Relaxed point defects in GeCdIn2N4 (I-42m)

Each is one defect in a periodic cell, named by the atoms that it adds and removes. Nearby atoms may have rearranged, and its site needn't be the most stable one. Unless it was free, the lattice is the bulk crystal's, which may come from another functional.

One interstitial N atom (Cd8Ge8In16N33, charge -2, atomic moments summing to 0.8 μB), loosely relaxed in r2SCAN:
65
Lattice="-9.9396 0 0 0 -9.9396 0 -4.9698 -4.9698 9.2714" pbc="T T T"
Ge -9.924 -9.882 0.013
Ge -4.979 -9.93 0.01
Ge -5.03 -4.989 0.013
Ge -0.076 -4.897 0.127
N -1.294 -3.679 0.932
N -8.773 -8.86 1.087
N -3.899 -8.872 1.109
N -1.024 -6.271 1.106
N -6.052 -6.139 1.088
N -8.642 -3.948 1.106
N -4.078 -3.913 1.143
N -6.039 -1.071 1.108
N -1.059 -0.894 1.144
In -2.439 -4.93 2.213
In -9.982 -2.534 2.213
In -7.451 -9.964 2.334
In -9.891 -7.534 2.349
In -4.946 -7.461 2.336
In -7.379 -5.021 2.348
In -2.49 -9.919 2.359
In -4.992 -2.48 2.358
N -8.558 -11.386 3.509
N -6.368 -8.543 3.55
N -3.525 -6.354 3.511
N -3.565 -11.346 3.572
N -11.332 -8.541 3.591
N -8.515 -6.397 3.561
N -6.37 -3.58 3.588
N -11.333 -3.58 3.663
Cd -9.953 -9.996 4.629
Ge -12.408 -7.432 4.631
Cd -9.928 -4.984 4.622
Cd -4.916 -4.957 4.627
Ge -7.48 -2.504 4.629
Ge -12.418 -12.432 4.678
Cd -4.977 -9.937 4.678
Ge -7.442 -7.469 4.65
N -6.416 -11.355 5.713
N -8.555 -8.54 5.715
N -3.558 -8.496 5.714
N -6.371 -6.356 5.715
N -11.375 -11.325 5.783
N -11.351 -6.364 5.755
N -8.549 -3.56 5.753
N -3.586 -3.536 5.783
In -7.504 -9.962 6.939
In -9.954 -7.473 6.937
In -4.95 -7.406 6.939
In -7.44 -4.955 6.937
In -9.955 -12.42 6.961
In -4.987 -12.355 6.981
In -12.496 -9.925 6.981
In -12.431 -4.955 6.961
N -5.915 -8.997 7.878
N -6.028 -13.828 8.127
N -11.023 -8.884 8.127
N -8.888 -6.023 8.137
N -11.013 -13.837 8.17
N -13.86 -10.991 8.217
N -8.881 -11.025 8.192
N -13.825 -6.031 8.192
Cd -12.45 -12.401 9.236
Cd -7.551 -7.361 9.222
Cd -7.452 -12.458 9.269
Cd -12.394 -7.459 9.269

One interstitial Cd atom (Cd9Ge8In16N32, charge +2), loosely relaxed in r2SCAN:
65
Lattice="-9.9396 0 0 0 -9.9396 0 -4.9698 -4.9698 9.2714" pbc="T T T"
Ge -9.931 -9.937 0.019
Ge -4.977 -9.936 0.026
Cd -7.458 -7.457 0.011
Cd -2.485 -7.46 0.001
Ge -9.93 -4.983 0.03
Ge -4.976 -4.983 0.02
Cd -7.454 -2.49 0.001
N -8.85 -8.852 1.095
N -3.899 -8.851 1.113
N -6.063 -6.065 1.093
N -1.07 -6.07 1.112
N -8.844 -3.904 1.114
N -6.063 -1.075 1.112
N -3.993 -3.998 1.286
N -0.978 -0.983 1.282
Cd -2.487 -2.49 1.466
In -7.448 -9.893 2.322
In -9.888 -7.453 2.325
In -5.02 -7.464 2.321
In -7.46 -5.025 2.326
In -2.476 -9.755 2.406
In -2.49 -5.164 2.406
In -9.75 -2.481 2.404
In -5.16 -2.498 2.407
N -3.535 -11.379 3.46
N -11.376 -3.538 3.456
N -8.464 -11.283 3.602
N -11.279 -8.468 3.603
N -6.381 -8.531 3.587
N -3.63 -6.45 3.602
N -8.53 -6.383 3.593
N -6.447 -3.634 3.604
Ge -12.423 -12.429 4.647
Cd -4.957 -9.957 4.622
Cd -9.955 -4.958 4.631
Ge -7.455 -12.429 4.672
Cd -9.924 -9.93 4.678
Ge -12.424 -7.459 4.671
Ge -7.453 -7.46 4.688
Cd -4.983 -4.989 4.676
N -11.347 -11.351 5.729
N -6.309 -11.404 5.725
N -3.509 -8.605 5.725
N -11.404 -6.313 5.726
N -3.561 -3.567 5.729
N -8.602 -3.509 5.727
N -8.512 -8.519 5.838
N -6.394 -6.401 5.837
In -7.445 -10.081 6.903
In -10.077 -7.454 6.899
In -4.831 -7.467 6.902
In -7.459 -4.835 6.898
In -9.981 -12.417 6.999
In -4.929 -12.439 6.994
In -12.414 -9.984 6.996
In -12.435 -4.934 6.998
N -8.954 -5.958 8.047
N -5.961 -8.95 8.059
N -11.027 -13.827 8.213
N -6.046 -13.836 8.194
N -13.827 -11.027 8.209
N -8.861 -11.02 8.195
N -11.017 -8.867 8.195
Cd -7.457 -7.454 8.163
N -13.833 -6.051 8.195

One interstitial Ge atom (Cd8Ge9In16N32, charge +4), loosely relaxed in r2SCAN:
65
Lattice="-9.9396 0 0 0 -9.9396 0 -4.9698 -4.9698 9.2714" pbc="T T T"
Ge -9.774 -4.969 0
Ge -5.134 -4.966 0.001
Ge -9.911 -0.003 0
Ge -4.996 -0.002 -0.001
N -3.93 -8.904 1.146
N -8.877 -8.84 1.099
N -6.071 -6.076 1.097
N -1.216 -5.906 1.057
N -3.743 -4.033 1.053
N -8.836 -3.86 1.096
N -6.03 -1.104 1.098
N -1.041 -1.038 1.145
In -7.453 -9.941 2.305
In -9.972 -7.487 2.338
In -4.985 -7.464 2.329
In -7.453 -4.971 2.312
In -9.923 -2.477 2.33
In -4.938 -2.452 2.345
In -2.484 -9.941 2.368
In -2.485 -4.965 2.782
N -3.512 -11.38 3.547
N -8.511 -11.344 3.529
N -11.393 -8.504 3.546
N -6.395 -8.537 3.527
N -8.573 -6.351 3.477
N -6.335 -3.591 3.479
N -3.644 -6.431 3.632
N -11.26 -3.508 3.636
Cd -9.991 -9.957 4.561
Cd -4.916 -9.922 4.559
Ge -7.487 -7.433 4.564
Ge -7.419 -2.512 4.565
Ge -12.387 -12.4 4.709
Ge -12.454 -7.481 4.704
Cd -9.887 -4.986 4.696
Cd -5.02 -4.957 4.698
N -6.29 -11.398 5.633
N -8.62 -8.481 5.633
N -11.364 -6.37 5.737
N -6.425 -6.406 5.721
N -3.544 -3.568 5.737
N -8.488 -3.533 5.722
N -11.302 -11.317 5.793
N -3.604 -8.561 5.79
In -7.453 -9.939 6.487
In -9.905 -12.457 6.931
In -4.952 -12.433 6.936
In -9.955 -7.445 6.936
In -4.999 -7.421 6.923
In -7.454 -4.97 6.899
In -12.424 -9.94 6.957
In -12.423 -4.97 6.961
N -6.005 -13.875 8.121
N -8.902 -6.003 8.12
N -11.001 -13.808 8.171
N -13.809 -11.048 8.172
N -8.724 -10.875 8.215
N -6.189 -9.004 8.216
N -11.04 -8.83 8.171
N -13.85 -6.07 8.166
Cd -7.454 -12.761 9.265
Cd -12.424 -12.467 9.268
Ge -7.453 -9.946 9.269
Cd -12.425 -7.411 9.264
Cd -7.452 -7.128 9.262

One interstitial Ge atom (Cd8Ge9In16N32, charge +2), loosely relaxed in r2SCAN:
65
Lattice="-9.9396 0 0 0 -9.9396 0 -4.9698 -4.9698 9.2714" pbc="T T T"
Ge -9.81 -9.838 0.046
Ge -9.87 -5.128 0.019
Cd -2.48 -1.053 0.022
Ge -2.113 -3.487 0.432
N -3.829 -4.063 1.023
N -6.038 -1.125 1.046
N -3.875 -8.943 1.089
N -8.737 -8.766 1.1
N -6.018 -6.078 1.13
N -1.082 -6.124 1.129
N -8.873 -3.957 1.077
N -0.892 -0.769 1.366
In -4.916 -2.525 2.239
In -7.427 -9.975 2.298
In -4.982 -7.519 2.32
In -7.454 -5.01 2.321
In -9.986 -2.542 2.305
In -9.908 -7.514 2.38
In -2.438 -5.15 2.531
In -2.518 -9.846 2.587
N -8.528 -11.385 3.455
N -3.574 -11.417 3.536
N -6.366 -8.59 3.543
N -6.332 -3.587 3.457
N -3.611 -6.48 3.608
N -8.509 -6.405 3.564
N -11.339 -3.627 3.602
N -11.321 -8.488 3.677
Ge -7.43 -2.5 4.528
Cd -9.908 -10.01 4.606
Ge -7.441 -7.514 4.634
Cd -4.99 -5.002 4.613
Cd -4.978 -9.979 4.654
Cd -9.945 -5.056 4.672
Ge -2.5 -2.544 4.656
Ge -12.453 -7.476 4.764
N -8.549 -3.54 5.607
N -11.364 -11.367 5.699
N -6.371 -11.412 5.681
N -8.535 -8.579 5.724
N -6.362 -6.441 5.737
N -3.59 -3.622 5.73
N -3.614 -8.57 5.814
N -11.368 -6.398 5.818
In -7.42 -4.894 6.712
In -7.521 -10.07 6.848
In -9.963 -12.485 6.873
In -4.987 -12.473 6.918
In -12.413 -9.982 6.94
In -9.926 -7.523 6.953
In -5.024 -7.491 7.027
In -12.471 -5.001 6.978
N -9.009 -5.86 7.953
N -11.095 -13.783 8.142
N -13.831 -11.084 8.12
N -8.877 -11.124 8.123
N -6.06 -13.891 8.175
N -6.122 -9.067 8.168
N -11.005 -8.92 8.174
N -13.858 -6.087 8.235
Ge -10.059 -14.854 9.228
Ge -9.96 -10.068 9.21
Cd -7.463 -12.457 9.264
Cd -12.386 -12.362 9.262
Cd -12.426 -7.52 9.267

One interstitial Ge atom (Cd8Ge9In16N32, charge +3, atomic moments summing to 0.8 μB), loosely relaxed in r2SCAN:
65
Lattice="-9.9396 0 0 0 -9.9396 0 -4.9698 -4.9698 9.2714" pbc="T T T"
Ge -9.803 -9.87 0.019
Cd -7.428 -7.397 0.013
Ge -9.861 -5.125 0.045
Ge -2.181 -3.45 0.375
N -3.813 -4.042 1.045
N -6.047 -1.126 1.048
N -3.862 -8.961 1.082
N -8.777 -8.794 1.103
N -5.997 -6.067 1.13
N -1.091 -6.11 1.131
N -8.861 -3.955 1.089
N -0.894 -0.85 1.342
In -7.428 -9.971 2.299
In -4.972 -7.53 2.315
In -7.436 -5.01 2.332
In -9.926 -2.558 2.344
In -4.937 -2.502 2.266
In -9.913 -7.505 2.381
In -2.442 -5.169 2.537
In -2.521 -9.863 2.595
N -8.519 -11.365 3.478
N -3.581 -11.413 3.545
N -6.364 -8.589 3.534
N -6.334 -3.581 3.476
N -3.617 -6.49 3.609
N -8.507 -6.404 3.557
N -11.356 -3.613 3.556
N -11.319 -8.498 3.662
Ge -7.429 -2.49 4.547
Cd -9.911 -10.003 4.622
Ge -7.438 -7.515 4.625
Cd -9.95 -5.047 4.649
Cd -4.984 -5.002 4.615
Cd -4.982 -9.975 4.657
Ge -2.505 -2.539 4.655
Ge -12.452 -7.488 4.755
N -8.567 -3.533 5.603
N -11.362 -11.372 5.701
N -6.363 -11.409 5.707
N -8.525 -8.575 5.726
N -6.362 -6.441 5.729
N -3.585 -3.624 5.729
N -3.607 -8.58 5.816
N -11.363 -6.395 5.792
In -7.437 -4.901 6.684
In -7.519 -10.062 6.848
In -9.964 -12.479 6.886
In -4.983 -12.489 6.931
In -12.414 -9.992 6.947
In -9.932 -7.521 6.935
In -5.006 -7.474 7.002
In -12.455 -5.001 6.968
N -9.028 -5.856 7.943
N -13.84 -11.084 8.135
N -8.861 -11.116 8.13
N -6.077 -13.922 8.179
N -11.105 -13.773 8.158
N -6.115 -9.027 8.214
N -10.994 -8.917 8.172
N -13.837 -6.099 8.22
Ge -10.071 -14.856 9.232
Ge -9.953 -10.064 9.2
Cd -7.457 -12.461 9.262
Cd -12.416 -7.527 9.26
Cd -7.462 -5.978 9.267

One interstitial In atom (Cd8Ge8In17N32, charge +3), loosely relaxed in r2SCAN:
65
Lattice="-9.9396 0 0 0 -9.9396 0 -4.9698 -4.9698 9.2714" pbc="T T T"
Ge -4.983 -9.929 0.032
Cd -7.456 -7.456 0.022
Ge -9.924 -4.988 0.035
Ge -4.962 -4.967 0.008
Ge -0.007 -0.012 0.007
N -8.871 -8.872 1.088
N -3.906 -8.836 1.108
N -1.063 -6.084 1.107
N -6.042 -6.043 1.089
N -8.829 -3.911 1.11
N -6.077 -1.069 1.105
N -3.959 -3.965 1.291
N -1.009 -1.014 1.292
In -2.485 -2.488 1.579
In -7.454 -9.883 2.32
In -9.876 -7.458 2.325
In -5.031 -7.459 2.322
In -7.455 -5.037 2.326
In -2.474 -9.683 2.409
In -2.493 -5.234 2.404
In -9.681 -2.481 2.406
In -5.231 -2.5 2.407
N -3.507 -11.408 3.373
N -11.404 -3.511 3.371
N -8.451 -11.27 3.618
N -11.264 -8.453 3.62
N -6.384 -8.531 3.584
N -3.644 -6.462 3.619
N -8.527 -6.386 3.592
N -6.458 -3.649 3.622
Cd -4.959 -9.957 4.609
Cd -9.956 -4.96 4.616
Ge -12.423 -2.49 4.643
Ge -7.455 -12.428 4.685
Cd -9.917 -9.923 4.69
Ge -12.424 -7.459 4.685
Ge -7.453 -7.462 4.692
Cd -4.99 -4.996 4.692
N -11.348 -11.354 5.714
N -6.294 -11.404 5.723
N -3.51 -8.622 5.72
N -11.404 -6.298 5.726
N -3.559 -3.564 5.716
N -8.618 -3.51 5.722
N -8.508 -8.515 5.847
N -6.4 -6.408 5.848
In -7.434 -10.076 6.899
In -4.835 -7.48 6.897
In -10.072 -7.443 6.896
In -7.47 -4.839 6.891
In -9.984 -12.412 7.003
In -4.926 -12.444 7
In -12.409 -9.989 6.999
In -12.441 -4.93 7.004
N -5.969 -8.943 8.086
N -8.946 -5.965 8.074
N -11.029 -13.823 8.215
N -6.054 -13.846 8.188
N -13.823 -11.029 8.212
N -8.855 -11.009 8.19
N -11.008 -8.861 8.188
Cd -7.453 -7.45 8.183
N -13.844 -6.059 8.19
Cd -7.454 -12.43 9.251
Cd -12.425 -7.46 9.252

One interstitial In atom (Cd8Ge8In17N32, charge +1), loosely relaxed in r2SCAN:
65
Lattice="-9.9396 0 0 0 -9.9396 0 -4.9698 -4.9698 9.2714" pbc="T T T"
Ge -9.894 -9.884 0.015
Cd -7.454 -7.555 0.032
Cd -2.479 -7.56 0.006
In -2.466 -4.44 0.003
Cd -7.445 -2.433 0.008
Cd -2.501 -1.849 0.003
Ge -5.152 -5.044 0.073
N -3.897 -8.865 1.122
N -6.131 -6.169 1.131
N -1.132 -5.938 1.062
N -8.821 -3.896 1.055
N -6.036 -1.047 1.106
N -8.878 -8.826 1.152
N -0.995 -0.961 1.205
N -4.053 -4.127 1.358
In -7.46 -9.927 2.336
In -9.965 -7.416 2.334
In -7.46 -4.986 2.32
In -9.941 -2.524 2.287
In -4.969 -2.448 2.344
In -2.486 -9.879 2.404
In -4.98 -7.48 2.366
In -2.494 -5.027 2.727
N -8.536 -11.368 3.497
N -3.529 -11.347 3.546
N -8.556 -6.347 3.539
N -6.379 -3.59 3.49
N -11.344 -8.483 3.565
N -6.388 -8.548 3.582
N -11.283 -3.536 3.611
N -3.623 -6.471 3.675
Cd -9.963 -9.956 4.559
Cd -4.912 -9.918 4.64
Ge -7.472 -7.428 4.616
Cd -5.018 -4.955 4.65
Ge -7.46 -2.525 4.555
Ge -12.394 -12.399 4.671
Ge -12.411 -7.493 4.733
Cd -9.909 -4.983 4.727
N -6.305 -11.441 5.606
N -11.309 -11.321 5.75
N -8.584 -8.509 5.674
N -6.399 -6.381 5.746
N -3.54 -3.581 5.704
N -8.531 -3.51 5.727
N -3.548 -8.557 5.805
N -11.331 -6.394 5.788
In -7.439 -10.005 6.556
In -4.946 -12.446 6.918
In -7.444 -4.909 6.88
In -9.907 -12.386 6.965
In -12.406 -9.96 6.967
In -9.927 -7.493 6.994
In -4.962 -7.42 6.951
In -12.408 -4.957 6.953
N -5.852 -9.124 7.914
N -8.956 -5.91 8.068
N -11.013 -13.779 8.151
N -6.031 -13.834 8.159
N -13.72 -11.155 8.16
N -8.79 -10.902 8.222
N -11.043 -8.866 8.227
N -13.831 -6.02 8.186
Ge -14.703 -10.029 9.214
Ge -9.985 -14.845 9.27

One interstitial In atom (Cd8Ge8In17N32, charge +2, atomic moments summing to 0.7 μB), loosely relaxed in r2SCAN:
65
Lattice="-9.9396 0 0 0 -9.9396 0 -4.9698 -4.9698 9.2714" pbc="T T T"
Ge -9.888 -9.887 0.018
Ge -5.017 -9.881 0.001
Cd -7.454 -7.551 0.02
Cd -2.479 -7.554 0.003
In -2.474 -4.419 0.004
Cd -7.447 -2.437 0.006
Cd -2.494 -1.793 0.005
Ge -5.151 -5.047 0.061
N -3.889 -8.872 1.117
N -8.874 -8.822 1.149
N -6.127 -6.167 1.126
N -1.143 -5.934 1.069
N -8.818 -3.897 1.064
N -6.039 -1.051 1.105
N -0.981 -0.975 1.215
N -4.042 -4.12 1.342
In -7.461 -9.928 2.336
In -9.963 -7.416 2.334
In -7.456 -4.991 2.323
In -9.927 -2.531 2.306
In -4.967 -2.444 2.345
In -2.481 -9.879 2.413
In -4.98 -7.488 2.359
In -2.49 -5.037 2.733
N -8.53 -11.364 3.506
N -3.526 -11.35 3.545
N -8.554 -6.35 3.54
N -6.373 -3.59 3.487
N -11.344 -8.48 3.565
N -6.387 -8.55 3.579
N -11.286 -3.54 3.609
N -3.631 -6.473 3.67
Cd -9.963 -9.956 4.558
Cd -4.911 -9.921 4.631
Ge -7.47 -7.432 4.617
Ge -7.45 -2.525 4.558
Ge -12.395 -12.403 4.673
Ge -12.418 -7.493 4.732
Cd -9.907 -4.984 4.723
Cd -5.016 -4.955 4.652
N -6.297 -11.441 5.614
N -11.309 -11.321 5.748
N -8.583 -8.512 5.677
N -6.4 -6.381 5.745
N -3.542 -3.581 5.709
N -8.529 -3.51 5.724
N -3.556 -8.558 5.805
N -11.338 -6.391 5.78
In -7.44 -10.01 6.553
In -4.948 -12.457 6.926
In -4.962 -7.415 6.949
In -7.446 -4.911 6.872
In -9.906 -12.386 6.959
In -12.41 -9.963 6.964
In -9.941 -7.499 6.978
In -12.406 -4.957 6.953
N -5.873 -9.104 7.942
N -11.006 -13.781 8.149
N -8.964 -5.928 8.063
N -6.038 -13.844 8.167
N -13.736 -11.144 8.161
N -8.786 -10.9 8.217
N -11.047 -8.867 8.222
N -13.828 -6.02 8.186
Ge -14.709 -10.025 9.229

N in place of one Cd atom (Cd7Ge8In16N33, charge +1), loosely relaxed in r2SCAN:
64
Lattice="-9.9396 0 0 0 -9.9396 0 -4.9698 -4.9698 9.2714" pbc="T T T"
Ge -9.931 -4.986 0.019
Ge -4.951 -4.985 0.009
Cd -7.466 -2.413 0.028
N -1.059 -1.107 1.039
N -8.852 -8.885 1.106
N -3.851 -8.844 1.065
N -6.024 -6.068 1.104
N -1.049 -6.106 1.13
N -8.844 -3.907 1.088
N -3.874 -3.919 1.105
N -6.061 -0.995 1.063
In -2.521 -10.054 2.209
In -5.056 -2.504 2.217
In -4.945 -7.479 2.306
In -9.778 -7.432 2.285
In -7.427 -4.965 2.313
In -2.457 -4.993 2.3
In -9.881 -2.442 2.318
In -7.469 -9.938 2.408
N -3.675 -11.366 3.425
N -8.471 -11.401 3.5
N -6.345 -8.502 3.536
N -3.444 -6.49 3.506
N -11.325 -3.552 3.476
N -6.316 -3.616 3.544
N -8.511 -6.361 3.566
N -11.479 -9.102 3.974
Ge -2.535 -2.465 4.431
Cd -4.973 -9.94 4.624
Cd -9.944 -4.962 4.625
Cd -4.864 -4.954 4.614
Ge -7.428 -2.495 4.589
Ge -7.394 -7.43 4.666
Ge -12.471 -7.472 4.775
N -11.087 -9.753 5.058
N -11.333 -11.02 5.34
N -6.35 -11.372 5.711
N -11.319 -6.406 5.744
N -6.294 -6.287 5.695
N -8.537 -3.551 5.697
N -3.43 -3.459 5.718
N -3.646 -8.517 5.823
N -8.407 -8.445 5.779
In -4.949 -12.427 6.914
In -9.865 -12.347 6.887
In -7.459 -9.942 6.861
In -9.891 -7.531 6.904
In -12.377 -4.95 6.934
In -7.456 -4.963 6.929
In -5.047 -7.415 7.018
In -12.509 -9.784 7.15
N -10.966 -13.764 8.092
N -6.026 -13.82 8.139
N -8.85 -10.991 8.143
N -13.81 -6.004 8.142
N -8.864 -6.043 8.141
N -13.817 -11.062 8.192
N -6.051 -8.918 8.186
N -10.996 -8.827 8.236
Cd -7.431 -12.416 9.219
Cd -7.475 -7.491 9.218
Ge -4.965 -4.959 9.245
Ge -9.916 -4.944 9.224
Cd -12.373 -12.456 9.266

N in place of one Cd atom (Cd7Ge8In16N33, charge +3), loosely relaxed in r2SCAN:
64
Lattice="-9.9396 0 0 0 -9.9396 0 -4.9698 -4.9698 9.2714" pbc="T T T"
Ge -9.939 -4.966 0.001
Ge -4.951 -4.967 0.013
Cd -7.462 -2.401 0.042
N -1.038 -1.128 1.019
N -8.832 -8.89 1.082
N -3.875 -8.811 1.077
N -1.052 -6.074 1.119
N -6.027 -6.042 1.103
N -8.849 -3.894 1.074
N -3.879 -3.888 1.11
N -6.07 -0.987 1.1
In -2.586 -10.143 2.045
In -9.69 -7.357 2.181
In -5.053 -2.483 2.226
In -4.992 -7.467 2.317
In -2.461 -4.977 2.27
In -7.423 -4.934 2.305
In -9.879 -2.454 2.313
In -7.507 -9.941 2.433
N -8.522 -11.392 3.54
N -3.605 -11.327 3.475
N -6.373 -8.501 3.544
N -3.492 -6.429 3.494
N -11.329 -3.558 3.497
N -6.324 -3.573 3.533
N -8.509 -6.333 3.558
N -11.016 -9.288 3.905
Ge -2.639 -2.617 4.423
Cd -5.003 -9.93 4.614
Cd -9.927 -4.951 4.621
Cd -4.972 -4.939 4.633
Ge -7.438 -2.48 4.596
N -11.002 -10.134 4.705
Ge -7.438 -7.44 4.664
Ge -2.686 -7.241 4.888
N -11.254 -11.007 5.509
N -6.365 -11.352 5.707
N -8.503 -8.459 5.74
N -6.319 -6.33 5.709
N -8.505 -3.581 5.7
N -3.593 -8.542 5.772
N -11.324 -6.347 5.766
N -3.501 -3.497 5.755
In -7.494 -9.923 6.83
In -4.994 -12.397 6.939
In -9.885 -7.476 6.942
In -7.438 -4.981 6.949
In -9.732 -12.446 7.004
In -5.053 -7.428 7.021
In -12.396 -4.91 7
In -12.517 -9.759 7.193
N -10.971 -13.76 8.128
N -6.055 -8.923 8.148
N -13.813 -6.023 8.135
N -6.034 -13.819 8.154
N -13.823 -11.052 8.189
N -8.83 -10.97 8.168
N -10.986 -8.806 8.224
N -8.861 -6.023 8.18
Cd -7.411 -12.401 9.246
Cd -7.47 -7.523 9.186
Ge -4.955 -4.956 9.235
Ge -9.942 -14.883 9.252
Cd -12.364 -12.424 9.265

N in place of one Cd atom (Cd7Ge8In16N33, charge -1), loosely relaxed in r2SCAN:
64
Lattice="-9.9396 0 0 0 -9.9396 0 -4.9698 -4.9698 9.2714" pbc="T T T"
Ge -9.946 -9.941 0.015
Ge -4.966 -9.933 0.017
Cd -7.469 -7.461 0.022
Cd -2.475 -7.476 0.036
Ge -9.936 -4.967 0.017
Cd -7.482 -2.468 0.036
N -8.871 -8.861 1.116
N -3.872 -8.889 1.128
N -1.042 -6.084 1.106
N -6.052 -6.048 1.096
N -8.887 -3.876 1.123
N -3.898 -3.892 1.084
N -1.096 -1.095 1.071
N -6.089 -1.038 1.099
In -4.963 -7.466 2.315
In -7.466 -4.963 2.319
In -2.496 -5.023 2.266
In -5.033 -2.493 2.263
In -2.41 -9.974 2.405
In -7.51 -9.927 2.405
In -9.934 -7.507 2.412
In -9.97 -2.416 2.393
N -8.439 -11.449 3.48
N -3.635 -11.386 3.495
N -11.448 -8.444 3.505
N -11.391 -3.618 3.498
N -6.37 -8.508 3.551
N -8.517 -6.363 3.556
N -3.61 -6.339 3.552
N -6.34 -3.607 3.553
Ge -2.611 -2.599 4.524
N -10.656 -10.608 4.584
Cd -4.979 -9.94 4.628
Ge -2.515 -7.429 4.631
Cd -9.949 -4.97 4.631
Ge -7.434 -2.508 4.623
Ge -7.436 -7.433 4.675
Cd -4.963 -4.961 4.656
N -11.347 -11.298 5.426
N -6.371 -11.361 5.735
N -3.565 -8.541 5.745
N -11.37 -6.362 5.739
N -8.548 -3.553 5.74
N -8.461 -8.455 5.782
N -6.339 -6.331 5.75
N -3.553 -3.547 5.796
In -7.49 -9.926 6.884
In -9.933 -7.487 6.882
In -9.903 -12.398 6.986
In -4.992 -12.412 6.978
In -12.41 -9.895 6.992
In -4.986 -7.463 6.972
In -12.415 -4.981 6.984
In -7.47 -4.978 6.969
N -11.015 -13.805 8.171
N -6.05 -13.833 8.178
N -13.817 -11.012 8.164
N -8.842 -11.004 8.181
N -6.051 -8.891 8.169
N -11.012 -8.839 8.183
N -13.84 -6.042 8.178
N -8.898 -6.046 8.164
Cd -7.468 -7.459 9.235
Ge -9.943 -9.941 9.27

N in place of one Cd atom (Cd7Ge8In16N33, charge +2, atomic moments summing to 0.7 μB), loosely relaxed in r2SCAN:
64
Lattice="-9.9396 0 0 0 -9.9396 0 -4.9698 -4.9698 9.2714" pbc="T T T"
Ge -9.933 -4.988 0.029
Ge -4.951 -4.989 0.012
Cd -7.484 -2.424 0.022
N -1.057 -1.103 1.043
N -6.061 -1.016 1.048
N -8.855 -8.89 1.092
N -3.853 -8.858 1.064
N -6.028 -6.07 1.101
N -1.061 -6.106 1.131
N -8.857 -3.895 1.093
N -3.875 -3.922 1.104
In -2.52 -10.055 2.219
In -5.054 -2.511 2.222
In -9.811 -7.457 2.273
In -4.937 -7.481 2.288
In -7.438 -4.963 2.292
In -2.457 -4.986 2.309
In -9.88 -2.424 2.335
In -7.47 -9.959 2.366
N -3.68 -11.363 3.429
N -8.488 -11.358 3.543
N -6.352 -8.517 3.511
N -3.454 -6.488 3.514
N -8.535 -6.372 3.547
N -6.334 -3.623 3.545
N -11.326 -3.539 3.484
N -11.433 -9.084 3.956
Ge -2.54 -2.456 4.438
Cd -4.974 -9.94 4.618
Ge -7.362 -7.393 4.579
Cd -9.947 -4.951 4.619
Cd -4.873 -4.957 4.605
Ge -7.434 -2.491 4.591
Ge -12.465 -7.473 4.768
N -11.001 -9.744 5.032
N -11.305 -11.003 5.343
N -6.342 -11.372 5.707
N -11.315 -6.403 5.733
N -6.338 -6.329 5.716
N -8.545 -3.547 5.695
N -3.437 -3.463 5.716
N -3.63 -8.53 5.81
N -8.319 -8.363 5.883
In -4.943 -12.435 6.917
In -9.885 -12.338 6.871
In -7.407 -10.004 6.93
In -12.381 -4.944 6.93
In -7.47 -4.948 6.929
In -9.952 -7.486 6.969
In -5.027 -7.429 7.012
In -12.509 -9.809 7.138
N -10.966 -13.767 8.088
N -6.032 -13.826 8.129
N -8.859 -10.999 8.141
N -13.815 -6.008 8.127
N -8.856 -6.05 8.143
N -13.825 -11.061 8.197
N -6.05 -8.907 8.19
N -11.006 -8.843 8.234
Cd -7.436 -12.43 9.227
Ge -4.971 -4.965 9.235
Ge -9.921 -4.945 9.222
Cd -12.377 -12.459 9.264
Cd -7.466 -7.484 9.251

N in place of one Cd atom (Cd7Ge8In16N33, charge +4, atomic moments summing to 0.7 μB), loosely relaxed in r2SCAN:
64
Lattice="-9.9396 0 0 0 -9.9396 0 -4.9698 -4.9698 9.2714" pbc="T T T"
Ge -9.941 -4.963 0.013
Ge -4.951 -4.968 0.014
Cd -7.474 -2.409 0.037
N -1.036 -1.12 1.027
N -8.828 -8.894 1.064
N -3.874 -8.825 1.069
N -1.062 -6.074 1.115
N -6.033 -6.042 1.095
N -8.857 -3.883 1.081
N -3.88 -3.891 1.11
N -6.066 -1.01 1.088
In -2.582 -10.138 2.059
In -9.699 -7.364 2.149
In -5.051 -2.492 2.233
In -4.982 -7.467 2.29
In -2.463 -4.981 2.274
In -7.429 -4.931 2.29
In -9.882 -2.442 2.327
In -7.495 -9.95 2.388
N -3.606 -11.329 3.477
N -6.369 -8.514 3.517
N -3.51 -6.424 3.499
N -8.524 -6.342 3.54
N -11.329 -3.557 3.495
N -6.341 -3.577 3.538
N -8.514 -11.366 3.557
N -11.015 -9.25 3.921
Ge -2.644 -2.625 4.419
Cd -4.999 -9.931 4.608
Ge -7.394 -7.403 4.584
Cd -9.931 -4.948 4.612
Cd -4.979 -4.946 4.626
Ge -7.44 -2.479 4.609
N -11.003 -10.111 4.718
Ge -2.693 -7.25 4.878
N -11.244 -10.999 5.509
N -6.354 -11.352 5.707
N -11.326 -6.353 5.748
N -6.353 -6.357 5.727
N -8.516 -3.579 5.697
N -3.509 -3.509 5.745
N -3.6 -8.542 5.772
N -8.395 -8.38 5.84
In -4.982 -12.407 6.939
In -7.434 -9.975 6.902
In -7.447 -4.969 6.948
In -9.741 -12.458 7.012
In -9.942 -7.436 6.986
In -5.044 -7.431 7.024
In -12.4 -4.911 6.991
In -12.531 -9.766 7.19
N -10.973 -13.775 8.128
N -6.036 -13.824 8.144
N -13.816 -6.025 8.127
N -13.833 -11.049 8.196
N -8.837 -10.977 8.167
N -6.054 -8.906 8.162
N -10.99 -8.819 8.214
N -8.853 -6.032 8.174
Cd -7.465 -7.514 9.218
Ge -4.96 -4.96 9.227
Ge -9.943 -14.892 9.252
Cd -12.363 -12.426 9.252
Cd -7.41 -12.416 9.251
